Relaxed structures: P6/mmm NdGa2(0001) on Fd-3m La2Zr2O7(110)

10 cells of NdGa2(0001) on 2 of La2Zr2O7(110), with [1-100] along [1-10]; the film is strained by +4.0% and +1.9% in the plane and −3.3% along its normal. The learned potential PET-MAD placed the film on the substrate, for up to three pairs of terminations. DFT then relaxed up to 6 Å on each side of the interface, with the rest of the substrate held and the rest of the film rigid, and the same atoms of each slab alone.

The interface (60 Ga, 40 La, 30 Nd, 140 O and 40 Zr atoms), relaxed in r2SCAN+rVV10:
310
Lattice="7.6252 0 0 0 21.5675 0 0 0 44.8" pbc="T T F"
O 1.7 8.136 6.542
O 5.925 8.134 6.547
O 1.7 18.92 6.542
O 5.925 18.917 6.547
La 3.809 9.623 6.77
La 3.809 20.406 6.77
Zr 0 9.255 6.867
Zr 0 20.039 6.867
O 1.493 0.008 7.094
O 6.132 0.007 7.093
O 1.493 10.792 7.094
O 6.132 10.79 7.093
O 3.814 0.68 8.415
O 3.814 11.464 8.415
La 1.927 6.743 8.547
La 5.697 6.744 8.542
La 1.927 17.527 8.547
La 5.697 17.527 8.542
O 0 2.134 8.636
O 3.813 5.228 8.625
O 3.81 8.34 8.581
O 0 12.918 8.636
O 3.813 16.011 8.625
O 3.81 19.124 8.581
Zr 1.81 1.202 8.711
Zr 5.815 1.199 8.71
O 0 5.549 8.694
O 0.003 8.571 8.7
Zr 1.81 11.985 8.711
Zr 5.815 11.983 8.71
O 0 16.332 8.694
O 0.003 19.354 8.7
O 2.254 2.711 10.087
O 5.368 2.712 10.083
O 2.254 13.494 10.087
O 5.368 13.496 10.083
O 1.597 10.747 10.233
O 6.027 10.748 10.235
O 1.597 21.531 10.233
O 6.027 21.532 10.235
Zr 3.811 4.118 10.393
La 7.624 4.053 10.388
La 7.624 14.837 10.388
Zr 3.811 14.902 10.393
La 3.812 9.314 10.623
Zr 0 9.361 10.614
Zr 0 20.145 10.614
La 3.812 20.098 10.623
O 2.242 5.39 10.897
O 5.381 5.387 10.902
O 1.597 8.108 10.875
O 6.028 8.105 10.871
O 2.242 16.173 10.897
O 5.381 16.171 10.902
O 1.597 18.892 10.875
O 6.028 18.889 10.871
O 3.813 0 12.433
La 1.906 1.348 12.433
La 5.719 1.348 12.433
O 0 2.696 12.433
O 3.813 3.158 12.433
O 0 5.854 12.433
Zr 1.906 6.74 12.433
Zr 5.719 6.74 12.433
O 3.813 7.626 12.433
O 0 10.322 12.433
O 3.813 10.784 12.433
La 1.906 12.132 12.433
La 5.719 12.132 12.433
O 0 13.48 12.433
O 3.813 13.942 12.433
O 0 16.638 12.433
Zr 1.906 17.524 12.433
Zr 5.719 17.524 12.433
O 3.813 18.409 12.433
O 0 21.105 12.433
O 2.233 5.392 14.012
O 5.392 5.392 14.012
O 1.579 8.088 14.012
O 6.046 8.088 14.012
O 2.233 16.176 14.012
O 5.392 16.176 14.012
O 1.579 18.872 14.012
O 6.046 18.872 14.012
La 0 4.044 14.339
Zr 3.813 4.044 14.339
Zr 0 9.436 14.339
La 3.813 9.436 14.339
La 0 14.828 14.339
Zr 3.813 14.828 14.339
Zr 0 20.22 14.339
La 3.813 20.22 14.339
O 1.579 0 14.666
O 6.046 0 14.666
O 2.233 2.696 14.666
O 5.392 2.696 14.666
O 1.579 10.784 14.666
O 6.046 10.784 14.666
O 2.233 13.48 14.666
O 5.392 13.48 14.666
O 3.813 0.462 16.245
Zr 1.906 1.348 16.245
Zr 5.719 1.348 16.245
O 0 2.234 16.245
O 3.813 4.93 16.245
O 0 5.392 16.245
La 1.906 6.74 16.245
La 5.719 6.74 16.245
O 3.813 8.088 16.245
O 0 8.55 16.245
O 3.813 11.246 16.245
Zr 1.906 12.132 16.245
Zr 5.719 12.132 16.245
O 0 13.018 16.245
O 3.813 15.713 16.245
O 0 16.176 16.245
La 1.906 17.524 16.245
La 5.719 17.524 16.245
O 3.813 18.872 16.245
O 0 19.334 16.245
O 1.579 0 17.825
O 6.046 0 17.825
O 2.233 2.696 17.825
O 5.392 2.696 17.825
O 1.579 10.784 17.825
O 6.046 10.784 17.825
O 2.233 13.48 17.825
O 5.392 13.48 17.825
La 0 4.044 18.151
Zr 3.813 4.044 18.151
Zr 0 9.436 18.151
La 3.813 9.436 18.151
La 0 14.828 18.151
Zr 3.813 14.828 18.151
Zr 0 20.22 18.151
La 3.813 20.22 18.151
O 2.233 5.392 18.478
O 5.392 5.392 18.478
O 1.579 8.088 18.478
O 6.046 8.088 18.478
O 2.233 16.176 18.478
O 5.392 16.176 18.478
O 1.579 18.872 18.478
O 6.046 18.872 18.478
O 3.813 0 20.058
La 1.906 1.348 20.058
La 5.719 1.348 20.058
O 0 2.696 20.058
O 3.813 3.158 20.058
O 0 5.854 20.058
Zr 1.906 6.74 20.058
Zr 5.719 6.74 20.058
O 3.813 7.626 20.058
O 0 10.322 20.058
O 3.813 10.784 20.058
La 1.906 12.132 20.058
La 5.719 12.132 20.058
O 0 13.48 20.058
O 3.813 13.942 20.058
O 0 16.638 20.058
Zr 1.906 17.524 20.058
Zr 5.719 17.524 20.058
O 3.813 18.409 20.058
O 0 21.105 20.058
O 5.375 5.349 21.611
O 2.244 5.359 21.623
O 1.563 8.07 21.628
O 2.251 16.133 21.611
O 5.38 16.143 21.624
O 6.062 18.854 21.629
O 6.037 8.063 21.683
O 1.588 18.847 21.684
La 3.799 9.341 21.861
La 3.827 20.126 21.862
Zr 7.611 9.479 22.032
Zr 0.014 20.262 22.031
Zr 3.826 4.022 22.085
La 7.585 4.006 22.088
O 1.725 10.723 22.143
O 5.873 10.728 22.119
La 0.041 14.792 22.087
Zr 3.799 14.805 22.088
O 1.752 21.513 22.119
O 5.902 21.508 22.144
O 5.407 2.646 22.404
O 2.198 2.668 22.373
O 2.217 13.429 22.404
O 5.427 13.451 22.374
Zr 1.725 1.163 23.709
La 1.906 6.636 23.667
Zr 5.902 11.946 23.709
La 5.719 17.422 23.669
Zr 5.934 1.117 23.758
La 5.682 6.695 23.788
O 0.072 8.325 23.825
Zr 1.69 11.898 23.758
La 1.941 17.482 23.789
O 7.551 19.113 23.828
O 7.621 2.252 23.936
O 3.817 5.117 23.86
O 7.589 5.441 23.877
O 3.714 8.217 23.924
O 0.005 13.033 23.938
O 3.807 15.898 23.861
O 0.036 16.229 23.872
O 3.91 19 23.923
O 3.815 0.562 23.983
O 3.812 11.347 23.984
Zr 7.542 9.523 25.399
Zr 0.085 20.316 25.399
O 6.065 0.106 25.639
La 3.825 9.701 25.616
O 1.561 10.881 25.638
La 3.803 20.484 25.617
O 1.614 0.32 25.677
O 6.011 11.094 25.678
O 1.783 19.104 25.849
O 5.841 8.314 25.852
O 1.421 8.266 26.396
O 6.191 19.061 26.395
Nd 1.717 1.436 27.775
Nd 1.795 6.406 27.802
Nd 5.918 12.183 27.784
Nd 5.859 17.208 27.81
Nd 5.775 3.766 27.96
Nd 1.89 14.555 27.955
Nd 5.884 8.016 28.092
Nd 1.736 10.15 28.067
Nd 1.742 18.785 28.088
Nd 5.914 20.939 28.075
Ga 3.15 3.777 29.486
Ga 6.947 14.561 29.573
Ga 3.218 21.037 29.612
Ga 4.454 10.245 29.744
Ga 3.225 12.414 29.666
Ga 3.254 16.681 29.683
Ga 6.987 1.643 29.796
Ga 0.679 3.769 29.811
Ga 7.043 5.881 29.841
Ga 4.435 1.643 29.895
Ga 4.431 5.88 29.883
Ga 3.213 8.075 29.911
Ga 0.661 12.432 29.884
Ga 4.482 14.545 29.891
Ga 0.616 16.649 29.929
Ga 7.002 10.245 29.962
Ga 4.442 18.876 30.029
Ga 0.675 21.039 29.977
Ga 0.669 8.066 30.122
Ga 6.991 18.855 30.082
Nd 1.939 1.636 31.942
Nd 5.747 3.761 31.942
Nd 5.737 12.407 31.949
Nd 1.931 14.542 31.939
Nd 1.938 5.884 31.978
Nd 5.722 8.068 32.008
Nd 1.961 10.267 31.994
Nd 5.731 16.672 31.979
Nd 1.944 18.845 31.999
Nd 5.719 21.051 31.998
Ga 4.471 1.609 33.968
Ga 7.01 1.606 33.97
Ga 0.659 3.766 33.968
Ga 3.197 3.763 33.97
Ga 4.471 5.922 33.968
Ga 7.01 5.92 33.97
Ga 0.659 8.079 33.968
Ga 3.197 8.077 33.97
Ga 4.471 10.236 33.968
Ga 7.01 10.233 33.97
Ga 0.659 12.393 33.968
Ga 3.197 12.39 33.97
Ga 4.471 14.549 33.968
Ga 7.01 14.547 33.97
Ga 0.659 16.706 33.968
Ga 3.197 16.704 33.97
Ga 4.471 18.863 33.968
Ga 7.01 18.86 33.97
Ga 0.659 21.02 33.968
Ga 3.197 21.017 33.97
Nd 1.933 1.608 36.153
Nd 5.745 3.765 36.153
Nd 1.933 5.922 36.153
Nd 5.745 8.078 36.153
Nd 1.933 10.235 36.153
Nd 5.745 12.392 36.153
Nd 1.933 14.549 36.153
Nd 5.745 16.705 36.153
Nd 1.933 18.862 36.153
Nd 5.745 21.019 36.153
Ga 4.472 1.6 37.945
Ga 7.009 1.6 37.945
Ga 0.659 3.757 37.945
Ga 3.197 3.757 37.945
Ga 4.472 5.914 37.945
Ga 7.009 5.913 37.945
Ga 0.659 8.071 37.945
Ga 3.197 8.07 37.945
Ga 4.472 10.227 37.945
Ga 7.009 10.227 37.945
Ga 0.659 12.384 37.945
Ga 3.197 12.384 37.945
Ga 4.472 14.541 37.945
Ga 7.009 14.541 37.945
Ga 0.659 16.698 37.945
Ga 3.197 16.697 37.945
Ga 4.472 18.854 37.945
Ga 7.009 18.854 37.945
Ga 0.659 21.011 37.945
Ga 3.197 21.011 37.945

The strained slab of P6/mmm NdGa2(0001) alone (60 Ga and 30 Nd atoms), relaxed in r2SCAN+rVV10:
90
Lattice="7.6252 0 0 0 21.5675 0 0 0 24" pbc="T T F"
Nd 1.924 1.605 7.21
Nd 5.736 3.762 7.21
Nd 1.925 5.92 7.21
Nd 5.736 8.076 7.21
Nd 1.924 10.232 7.21
Nd 5.737 12.389 7.21
Nd 1.923 14.546 7.21
Nd 5.738 16.703 7.21
Nd 1.923 18.86 7.21
Nd 5.737 21.016 7.21
Ga 4.467 1.606 8.991
Ga 7.006 1.606 8.997
Ga 0.655 3.762 8.991
Ga 3.193 3.762 8.997
Ga 4.467 5.919 8.992
Ga 7.006 5.919 8.996
Ga 0.654 8.076 8.994
Ga 3.194 8.076 8.995
Ga 4.467 10.233 8.995
Ga 7.006 10.232 8.995
Ga 0.655 12.389 8.994
Ga 3.194 12.39 8.995
Ga 4.467 14.546 8.991
Ga 7.006 14.546 8.996
Ga 0.655 16.703 8.994
Ga 3.194 16.703 8.996
Ga 4.467 18.86 8.992
Ga 7.006 18.86 8.996
Ga 0.655 21.017 8.993
Ga 3.194 21.016 8.996
Nd 1.924 1.605 11.146
Nd 5.736 3.762 11.146
Nd 1.924 5.919 11.146
Nd 5.736 8.076 11.146
Nd 1.924 10.232 11.146
Nd 5.736 12.389 11.146
Nd 1.924 14.546 11.146
Nd 5.736 16.703 11.146
Nd 1.924 18.859 11.146
Nd 5.736 21.016 11.146
Ga 4.468 1.607 13.136
Ga 7.006 1.604 13.137
Ga 0.655 3.764 13.136
Ga 3.193 3.761 13.137
Ga 4.468 5.92 13.136
Ga 7.006 5.918 13.137
Ga 0.655 8.077 13.136
Ga 3.193 8.075 13.137
Ga 4.468 10.234 13.136
Ga 7.006 10.231 13.137
Ga 0.655 12.39 13.136
Ga 3.193 12.388 13.137
Ga 4.468 14.547 13.136
Ga 7.006 14.545 13.137
Ga 0.655 16.704 13.136
Ga 3.193 16.701 13.137
Ga 4.468 18.861 13.136
Ga 7.006 18.858 13.137
Ga 0.655 21.017 13.136
Ga 3.193 21.015 13.137
Nd 1.929 1.606 15.32
Nd 5.742 3.763 15.32
Nd 1.929 5.92 15.32
Nd 5.742 8.076 15.32
Nd 1.929 10.233 15.32
Nd 5.742 12.39 15.32
Nd 1.929 14.547 15.32
Nd 5.742 16.703 15.32
Nd 1.929 18.86 15.32
Nd 5.742 21.017 15.32
Ga 4.468 1.598 17.113
Ga 7.006 1.598 17.113
Ga 0.656 3.755 17.113
Ga 3.193 3.755 17.113
Ga 4.468 5.912 17.113
Ga 7.006 5.911 17.113
Ga 0.656 8.069 17.113
Ga 3.193 8.068 17.113
Ga 4.468 10.225 17.113
Ga 7.006 10.225 17.113
Ga 0.656 12.382 17.113
Ga 3.193 12.382 17.113
Ga 4.468 14.539 17.113
Ga 7.006 14.538 17.113
Ga 0.656 16.695 17.113
Ga 3.193 16.695 17.113
Ga 4.468 18.852 17.113
Ga 7.006 18.852 17.113
Ga 0.656 21.009 17.113
Ga 3.193 21.009 17.113

The interface (60 Ga, 40 La, 30 Nd, 140 O and 40 Zr atoms), relaxed in r2SCAN+rVV10:
310
Lattice="7.6252 0 0 0 21.5675 0 0 0 46.08" pbc="T T F"
O 1.7 8.136 7.063
O 5.925 8.134 7.068
O 1.7 18.92 7.063
O 5.925 18.917 7.068
La 3.809 9.623 7.291
La 3.809 20.406 7.291
Zr 0 9.255 7.388
Zr 0 20.039 7.388
O 1.493 0.008 7.615
O 6.132 0.007 7.614
O 1.493 10.792 7.615
O 6.132 10.79 7.614
O 3.814 0.68 8.936
O 3.814 11.464 8.936
O 3.813 5.228 9.146
La 1.927 6.743 9.068
La 5.697 6.744 9.063
O 3.81 8.34 9.102
O 3.813 16.011 9.146
La 1.927 17.527 9.068
La 5.697 17.527 9.063
O 3.81 19.124 9.102
Zr 1.81 1.202 9.232
Zr 5.815 1.199 9.231
O 0 2.134 9.157
O 0 5.549 9.215
O 0.003 8.571 9.222
Zr 1.81 11.985 9.232
Zr 5.815 11.983 9.231
O 0 12.918 9.157
O 0 16.332 9.215
O 0.003 19.354 9.222
O 2.254 2.711 10.608
O 5.368 2.712 10.604
O 2.254 13.494 10.608
O 5.368 13.496 10.604
O 1.597 10.747 10.754
O 6.027 10.748 10.756
O 1.597 21.531 10.754
O 6.027 21.532 10.756
Zr 3.811 4.118 10.914
La 7.624 4.053 10.909
La 7.624 14.837 10.909
Zr 3.811 14.902 10.914
La 3.812 9.314 11.144
Zr 0 9.361 11.135
Zr 0 20.145 11.135
La 3.812 20.098 11.144
O 2.242 5.39 11.418
O 5.381 5.387 11.423
O 1.597 8.108 11.396
O 6.028 8.105 11.392
O 2.242 16.173 11.418
O 5.381 16.171 11.423
O 1.597 18.892 11.396
O 6.028 18.889 11.392
O 3.813 0 12.954
La 1.906 1.348 12.954
La 5.719 1.348 12.954
O 0 2.696 12.954
O 3.813 3.158 12.954
O 0 5.854 12.954
Zr 1.906 6.74 12.954
Zr 5.719 6.74 12.954
O 3.813 7.626 12.954
O 0 10.322 12.954
O 3.813 10.784 12.954
La 1.906 12.132 12.954
La 5.719 12.132 12.954
O 0 13.48 12.954
O 3.813 13.942 12.954
O 0 16.638 12.954
Zr 1.906 17.524 12.954
Zr 5.719 17.524 12.954
O 3.813 18.409 12.954
O 0 21.105 12.954
O 2.233 5.392 14.533
O 5.392 5.392 14.533
O 1.579 8.088 14.533
O 6.046 8.088 14.533
O 2.233 16.176 14.533
O 5.392 16.176 14.533
O 1.579 18.872 14.533
O 6.046 18.872 14.533
La 0 4.044 14.86
Zr 3.813 4.044 14.86
Zr 0 9.436 14.86
La 3.813 9.436 14.86
La 0 14.828 14.86
Zr 3.813 14.828 14.86
Zr 0 20.22 14.86
La 3.813 20.22 14.86
O 1.579 0 15.187
O 6.046 0 15.187
O 2.233 2.696 15.187
O 5.392 2.696 15.187
O 1.579 10.784 15.187
O 6.046 10.784 15.187
O 2.233 13.48 15.187
O 5.392 13.48 15.187
O 3.813 0.462 16.766
Zr 1.906 1.348 16.766
Zr 5.719 1.348 16.766
O 0 2.234 16.766
O 3.813 4.93 16.766
O 0 5.392 16.766
La 1.906 6.74 16.766
La 5.719 6.74 16.766
O 3.813 8.088 16.766
O 0 8.55 16.766
O 3.813 11.246 16.766
Zr 1.906 12.132 16.766
Zr 5.719 12.132 16.766
O 0 13.018 16.766
O 3.813 15.713 16.766
O 0 16.176 16.766
La 1.906 17.524 16.766
La 5.719 17.524 16.766
O 3.813 18.872 16.766
O 0 19.334 16.766
O 1.579 0 18.346
O 6.046 0 18.346
O 2.233 2.696 18.346
O 5.392 2.696 18.346
O 1.579 10.784 18.346
O 6.046 10.784 18.346
O 2.233 13.48 18.346
O 5.392 13.48 18.346
La 0 4.044 18.673
Zr 3.813 4.044 18.673
Zr 0 9.436 18.673
La 3.813 9.436 18.673
La 0 14.828 18.673
Zr 3.813 14.828 18.673
Zr 0 20.22 18.673
La 3.813 20.22 18.673
O 2.233 5.392 18.999
O 5.392 5.392 18.999
O 1.579 8.088 18.999
O 6.046 8.088 18.999
O 2.233 16.176 18.999
O 5.392 16.176 18.999
O 1.579 18.872 18.999
O 6.046 18.872 18.999
O 3.813 0 20.579
La 1.906 1.348 20.579
La 5.719 1.348 20.579
O 0 2.696 20.579
O 3.813 3.158 20.579
O 0 5.854 20.579
Zr 1.906 6.74 20.579
Zr 5.719 6.74 20.579
O 3.813 7.626 20.579
O 0 10.322 20.579
O 3.813 10.784 20.579
La 1.906 12.132 20.579
La 5.719 12.132 20.579
O 0 13.48 20.579
O 3.813 13.942 20.579
O 0 16.638 20.579
Zr 1.906 17.524 20.579
Zr 5.719 17.524 20.579
O 3.813 18.409 20.579
O 0 21.105 20.579
O 2.24 5.388 22.117
O 5.385 5.388 22.117
O 2.243 16.176 22.122
O 5.382 16.176 22.122
O 1.575 18.891 22.136
O 6.05 18.891 22.136
O 1.587 8.1 22.158
O 6.038 8.1 22.158
La 3.812 9.317 22.418
Zr 0 9.366 22.443
La 3.812 20.08 22.388
Zr 0 20.159 22.444
La 0 4.071 22.586
Zr 3.812 4.104 22.584
La 0 14.846 22.588
Zr 3.812 14.888 22.585
O 1.611 10.766 22.805
O 6.014 10.766 22.804
O 1.621 21.547 22.807
O 6.004 21.547 22.807
O 2.224 2.713 22.866
O 5.401 2.713 22.866
O 2.234 13.498 22.88
O 5.391 13.498 22.879
Zr 1.817 1.274 24.301
Zr 5.808 1.274 24.301
O 0 5.551 24.3
Zr 1.822 12.053 24.293
Zr 5.803 12.053 24.293
O 0 16.299 24.302
O 0 2.175 24.419
O 3.812 5.181 24.352
O 0 8.644 24.378
O 0 12.934 24.39
O 3.812 15.933 24.361
La 1.951 17.444 24.446
La 5.674 17.444 24.446
O 3.812 19.047 24.388
O 0 19.291 24.369
La 1.947 6.681 24.467
La 5.678 6.681 24.467
O 3.812 8.291 24.457
O 3.812 11.524 24.59
O 3.812 0.885 24.708
O 1.474 21.458 25.789
O 6.15 21.458 25.79
O 1.518 10.773 25.897
O 6.107 10.772 25.894
Zr 0 9.378 26.223
La 3.813 9.733 26.249
Zr -0.001 20.087 26.172
La 3.812 20.482 26.221
O 1.648 8.057 26.504
O 5.976 8.058 26.504
O 1.806 18.831 26.481
O 5.819 18.83 26.48
Ga 1.385 7.456 28.333
Ga 6.24 7.455 28.334
Ga 2.388 18.227 28.25
Ga 5.237 18.228 28.25
Ga 2.564 5.207 28.395
Ga 5.06 5.207 28.393
Ga 2.535 13.882 28.392
Ga 5.089 13.882 28.391
Ga 1.251 15.97 28.426
Ga 6.373 15.97 28.427
Ga 1.279 3.122 28.508
Ga 6.345 3.122 28.509
Ga 1.29 11.671 28.618
Ga 6.334 11.672 28.622
Ga 5.083 0.95 28.817
Ga 2.541 0.95 28.818
Ga 1.243 20.373 29.099
Ga 6.381 20.373 29.099
Ga 2.568 9.563 29.241
Ga 5.056 9.563 29.241
Nd 7.624 5.318 30.247
Nd 3.812 16.064 30.212
Nd 0 13.906 30.341
Nd 7.624 1.137 30.436
Nd 3.812 3.193 30.402
Nd 3.813 7.2 30.409
Nd 0 9.493 30.423
Nd 3.812 11.958 30.382
Nd 0 18.015 30.403
Nd 3.812 20.231 30.404
Ga 2.542 0.94 32.461
Ga 5.08 0.938 32.462
Ga 1.268 3.094 32.462
Ga 6.354 3.097 32.461
Ga 2.542 5.253 32.461
Ga 5.08 5.251 32.462
Ga 1.268 7.408 32.462
Ga 6.354 7.41 32.461
Ga 2.542 9.567 32.461
Ga 5.08 9.565 32.462
Ga 1.268 11.721 32.462
Ga 6.354 11.724 32.461
Ga 2.542 13.88 32.461
Ga 5.08 13.878 32.462
Ga 1.268 16.035 32.462
Ga 6.354 16.037 32.461
Ga 2.542 18.194 32.461
Ga 5.08 18.192 32.462
Ga 1.268 20.348 32.462
Ga 6.354 20.351 32.461
Nd 0.005 0.939 34.588
Nd 3.817 3.095 34.588
Nd 0.005 5.252 34.588
Nd 3.817 7.409 34.588
Nd 0.005 9.566 34.588
Nd 3.817 11.722 34.588
Nd 0.005 13.879 34.588
Nd 3.817 16.036 34.588
Nd 0.005 18.193 34.588
Nd 3.817 20.349 34.588
Ga 2.543 0.934 36.85
Ga 5.08 0.934 36.889
Ga 1.267 3.091 36.889
Ga 6.356 3.091 36.85
Ga 2.543 5.247 36.85
Ga 5.08 5.247 36.889
Ga 1.267 7.404 36.889
Ga 6.356 7.404 36.85
Ga 2.543 9.561 36.85
Ga 5.08 9.561 36.889
Ga 1.267 11.718 36.889
Ga 6.356 11.718 36.85
Ga 2.543 13.874 36.85
Ga 5.08 13.874 36.889
Ga 1.267 16.031 36.889
Ga 6.356 16.031 36.85
Ga 2.543 18.188 36.85
Ga 5.08 18.188 36.889
Ga 1.267 20.345 36.889
Ga 6.356 20.345 36.85
Nd 7.621 0.939 38.734
Nd 3.808 3.095 38.734
Nd 7.621 5.252 38.734
Nd 3.808 7.409 38.734
Nd 7.621 9.566 38.734
Nd 3.808 11.723 38.734
Nd 7.621 13.879 38.734
Nd 3.808 16.036 38.734
Nd 7.621 18.193 38.734
Nd 3.808 20.349 38.734

The strained slab of P6/mmm NdGa2(0001) alone (60 Ga and 30 Nd atoms), relaxed in r2SCAN+rVV10:
90
Lattice="7.6252 0 0 0 21.5675 0 0 0 24" pbc="T T F"
Ga 2.53 0.885 7.026
Ga 5.081 0.885 7.025
Ga 1.268 3.042 7.025
Ga 6.343 3.042 7.026
Ga 2.53 5.199 7.027
Ga 5.081 5.199 7.025
Ga 1.268 7.356 7.025
Ga 6.343 7.356 7.027
Ga 2.53 9.512 7.027
Ga 5.081 9.512 7.025
Ga 1.268 11.669 7.025
Ga 6.343 11.669 7.027
Ga 2.53 13.826 7.026
Ga 5.081 13.826 7.025
Ga 1.268 15.983 7.025
Ga 6.343 15.982 7.027
Ga 2.53 18.139 7.027
Ga 5.081 18.139 7.025
Ga 1.268 20.296 7.025
Ga 6.343 20.296 7.027
Nd 7.618 0.885 8.742
Nd 3.805 3.042 8.742
Nd 7.618 5.198 8.742
Nd 3.805 7.355 8.742
Nd 7.618 9.512 8.742
Nd 3.805 11.669 8.742
Nd 7.618 13.826 8.742
Nd 3.805 15.982 8.742
Nd 7.618 18.139 8.742
Nd 3.805 20.296 8.742
Ga 2.535 0.887 10.853
Ga 5.074 0.884 10.855
Ga 1.261 3.041 10.855
Ga 6.348 3.044 10.853
Ga 2.535 5.2 10.853
Ga 5.074 5.198 10.855
Ga 1.261 7.355 10.855
Ga 6.348 7.357 10.853
Ga 2.535 9.514 10.853
Ga 5.074 9.511 10.855
Ga 1.261 11.668 10.855
Ga 6.348 11.671 10.853
Ga 2.535 13.827 10.853
Ga 5.074 13.825 10.855
Ga 1.261 15.982 10.855
Ga 6.348 15.984 10.853
Ga 2.535 18.141 10.853
Ga 5.074 18.138 10.855
Ga 1.261 20.295 10.855
Ga 6.348 20.298 10.853
Nd 7.623 0.886 12.981
Nd 3.81 3.042 12.981
Nd 7.623 5.199 12.981
Nd 3.81 7.356 12.981
Nd 7.623 9.512 12.981
Nd 3.81 11.669 12.981
Nd 7.623 13.826 12.981
Nd 3.81 15.983 12.981
Nd 7.623 18.14 12.981
Nd 3.81 20.296 12.981
Ga 2.536 0.881 15.243
Ga 6.349 3.038 15.243
Ga 2.536 5.194 15.243
Ga 6.349 7.351 15.243
Ga 2.536 9.508 15.243
Ga 6.349 11.665 15.243
Ga 2.536 13.821 15.243
Ga 6.349 15.978 15.243
Ga 2.536 18.135 15.243
Ga 6.349 20.292 15.243
Ga 5.073 0.881 15.282
Ga 1.26 3.038 15.282
Ga 5.073 5.194 15.282
Ga 1.26 7.351 15.282
Ga 5.073 9.508 15.282
Ga 1.26 11.665 15.282
Ga 5.073 13.821 15.282
Ga 1.26 15.978 15.282
Ga 5.073 18.135 15.282
Ga 1.26 20.292 15.282
Nd 7.614 0.886 17.127
Nd 3.801 3.042 17.127
Nd 7.614 5.199 17.127
Nd 3.801 7.356 17.127
Nd 7.614 9.513 17.127
Nd 3.801 11.669 17.127
Nd 7.614 13.826 17.127
Nd 3.801 15.983 17.127
Nd 7.614 18.14 17.127
Nd 3.801 20.296 17.127
